Relaxed crystal structures

Ni5Rh4 (I4/mmm), relaxed in PBEsol:
{"group": "I4/mmm", "cell": {"a": 7.726, "c": 3.597}, "sites": [["Ni", "2a", 0, 0, 0], ["Ni", "8i", 0.3375, 0, 0], ["Rh", "8h", 0.3338, 0.3338, 0]]}
